Relaxed crystal structures

KPd4Se2 (Cmmm), relaxed in r2SCAN:
{"group": "Cmmm", "cell": {"a": 4.2, "b": 16.535, "c": 4.128}, "sites": [["K", "2a", 0, 0, 0], ["Pd", "4i", 0, 0.3076, 0], ["Pd", "4j", 0, 0.1938, 0.5], ["Se", "4j", 0, 0.3883, 0.5]]}

Pd5Se2 (C2/c), relaxed in r2SCAN:
{"group": "C2/c", "cell": {"a": 13.715, "b": 6.074, "c": 5.536, "beta": 94.31}, "sites": [["Pd", "4e", 0, 0.1591, 0.25], ["Pd", "8f", 0.1024, 0.4484, 0.9536], ["Pd", "8f", 0.2198, 0.1538, 0.2577], ["Se", "8f", 0.1155, 0.1726, 0.6312]]}

PdAsSe (P213), relaxed in revTPSS:
{"group": "P2_13", "cell": {"a": 6.099}, "sites": [["Pd", "4a", 0.243, 0.243, 0.243], ["As", "4a", 0.6324, 0.6324, 0.6324], ["Se", "4a", 0.8651, 0.8651, 0.8651]]}

Pd3Se (Cmcm), relaxed in r2SCAN:
{"group": "Cmcm", "cell": {"a": 7.689, "b": 5.586, "c": 6.205}, "sites": [["Pd", "4a", 0, 0, 0], ["Pd", "8g", 0.1978, 0.3225, 0.25], ["Se", "4c", 0, 0.6691, 0.25]]}

Pd3PtSe4 (P42/m), relaxed in r2SCAN:
{"group": "P4_2/m", "cell": {"a": 6.795, "c": 6.972}, "sites": [["Pd", "2e", 0, 0, 0.25], ["Pd", "4j", 0.4668, 0.2583, 0], ["Pt", "2c", 0, 0.5, 0], ["Se", "8k", 0.1918, 0.3093, 0.2284]]}
